Relaxed point defects in As2S3 (Fd-3m)

Each is one defect in a periodic cell, named by the atoms that it adds and removes. Nearby atoms may have rearranged, and its site needn't be the most stable one. Unless it was free, the lattice is the bulk crystal's, which may come from another functional.

P in place of one S atom (As24PS35, charge -1), relaxed in r2SCAN+rVV10:
60
Lattice="6.8353 0 6.8353 0 13.6706 0 -6.8353 6.8353 13.6706" pbc="T T T"
S 0.094 13.58 2.411
S 0.882 3.373 3.4
S -0.906 10.229 3.369
S -0.043 6.787 4.316
As 2.08 1.998 4.728
As -2.048 11.604 4.731
As -1.388 5.455 5.548
As 1.329 8.155 5.463
S 3.441 3.354 5.904
S -2.575 6.869 6.835
S -0.02 9.401 6.768
S 4.307 13.63 6.796
S -0.018 4.32 6.921
S 2.476 6.833 6.873
S 3.396 10.273 7.677
S -3.321 17.081 7.797
As 5.593 1.293 8.09
As -1.406 8.28 8.141
As 1.27 5.548 8.293
As 2.105 11.69 8.849
As 4.71 8.896 8.872
As -1.818 15.943 9.127
S -0.109 6.945 9.391
S -3.582 6.062 10.209
S 3.332 7.757 10.244
S 0.861 10.373 10.189
S 3.468 12.831 10.226
S -3.266 14.595 10.303
S -0.994 17.371 10.525
S 0.07 13.802 11.168
As 1.988 8.991 11.564
As -4.701 15.654 11.647
As -2.554 5.197 12.023
As -5.402 8.022 12.141
As -1.325 12.432 12.277
As 1.395 15.127 12.414
S 3.386 10.294 12.754
S -3.509 17.052 12.962
S -6.74 9.249 13.521
P -4.087 6.764 13.575
S -0.004 11.165 13.6
S -2.484 13.701 13.729
S 2.567 13.701 13.709
S 0.007 16.227 13.793
S -3.467 10.23 14.492
As -5.377 19.032 14.897
As 1.398 12.265 14.979
As -1.287 14.986 15.143
As -2.14 8.799 15.615
As 2.04 4.688 15.721
As -4.77 11.577 15.729
S 0.075 13.573 16.248
S -3.459 7.636 17.015
S -0.909 10.128 16.974
S -3.396 12.734 17.092
S 0.94 17.02 17.158
S -0.065 6.717 17.884
As -2.011 11.492 18.371
As -1.375 19.059 19.119
S -0.028 17.879 20.469

P in place of one S atom (As24PS35, charge +1), loosely relaxed in r2SCAN+rVV10:
60
Lattice="6.8353 0 6.8353 0 13.6706 0 -6.8353 6.8353 13.6706" pbc="T T T"
S -0.084 13.627 2.457
S 0.863 3.519 3.315
S -0.934 10.247 3.388
S 3.456 6.004 3.494
S -0.069 6.856 4.283
As 1.995 2.063 4.594
As 4.762 4.733 4.814
As -2.075 11.613 4.765
As -1.421 5.511 5.473
As 1.281 8.213 5.467
As 5.333 12.01 5.496
S 3.356 3.338 5.874
S 4.364 13.689 6.622
S -0.068 4.334 6.845
S -2.626 6.866 6.809
S -0.068 9.423 6.8
S 2.442 6.864 6.851
S 3.361 10.311 7.704
S -3.311 17.052 7.871
As 5.607 1.335 7.958
As -1.458 8.27 8.132
As 1.242 5.551 8.218
As 4.684 8.914 8.883
As 2.04 11.704 8.891
As -1.922 15.757 9.102
S -0.139 6.928 9.366
S -3.569 5.898 10.207
S 3.303 7.763 10.235
S 0.826 10.367 10.234
S 3.427 12.835 10.253
S -0.856 17.266 10.392
S -3.237 14.546 10.454
As -5.272 7.342 11.213
S 0.145 13.834 11.303
As 1.974 8.975 11.585
As -2.09 4.893 11.728
As -4.594 15.658 11.836
As -1.272 12.471 12.404
As 1.54 15.097 12.532
S 3.37 10.288 12.771
S -3.37 17.228 12.954
P -4.77 7.398 13.504
S -6.261 8.888 13.6
S -6.799 17.907 13.64
S 0.037 11.181 13.695
S 2.659 13.659 13.841
S -2.421 13.808 13.827
S 0.138 16.266 13.89
S -3.346 10.445 14.519
As -5.507 19.265 14.881
As 1.434 12.242 15.1
As -1.198 15.035 15.255
As -2.047 8.991 15.64
As -4.727 11.754 15.728
As 1.867 18.117 15.739
S 0.13 13.584 16.346
S -3.513 7.753 16.834
S -0.892 10.194 17.143
S 0.916 16.875 17.324
S -0.36 6.39 17.558

P in place of one S atom (As24PS35, atomic moments summing to 0.5 μB), loosely relaxed in r2SCAN+rVV10:
60
Lattice="6.8353 0 6.8353 0 13.6706 0 -6.8353 6.8353 13.6706" pbc="T T T"
As 2.09 4.893 2.102
S -0.076 13.612 2.439
S -0.912 10.215 3.343
S 0.847 3.515 3.387
S 3.45 6.01 3.506
S -0.049 6.832 4.308
As 1.99 2.076 4.674
As -2.054 11.585 4.719
As 4.766 4.732 4.809
As 5.32 12.08 5.419
As -1.405 5.492 5.507
As 1.301 8.197 5.482
S 3.377 3.359 5.919
S 4.314 13.68 6.647
S -2.609 6.87 6.812
S -0.051 9.411 6.806
S -0.045 4.327 6.882
S 2.457 6.849 6.869
S 3.378 10.27 7.686
S -3.323 17.226 7.936
As 5.548 1.321 8.006
As -1.452 8.262 8.147
As 1.252 5.551 8.256
As 4.702 8.872 8.856
As 2.052 11.648 8.88
As -1.918 15.902 9.12
S -0.16 6.903 9.383
S 3.335 7.721 10.224
S 0.845 10.305 10.224
S 3.434 12.805 10.225
S -3.717 6.027 10.253
S -3.236 14.647 10.426
S -0.705 17.196 10.526
As -5.339 7.463 11.055
S 0.122 13.709 11.249
As 2.008 8.933 11.578
As -4.604 15.768 11.798
As -1.787 4.789 12.011
As -1.267 12.367 12.397
As 1.498 15 12.473
S 3.403 10.263 12.74
S -3.281 17.163 13.031
P -4.901 7.539 13.37
S -6.411 8.997 13.622
S 0.064 11.105 13.709
S 2.674 13.617 13.803
S -2.412 13.707 13.8
S 0.149 16.156 13.854
S -3.388 10.413 14.558
As -5.489 19.364 14.756
As 1.458 12.218 15.087
As -1.197 14.968 15.207
As -2.094 8.957 15.68
As 1.836 4.671 15.753
S 0.143 13.545 16.334
S -3.565 7.752 16.897
S -0.909 10.176 17.146
S 0.904 16.958 17.257
S -0.458 6.463 17.469
S 0.047 17.987 20.385
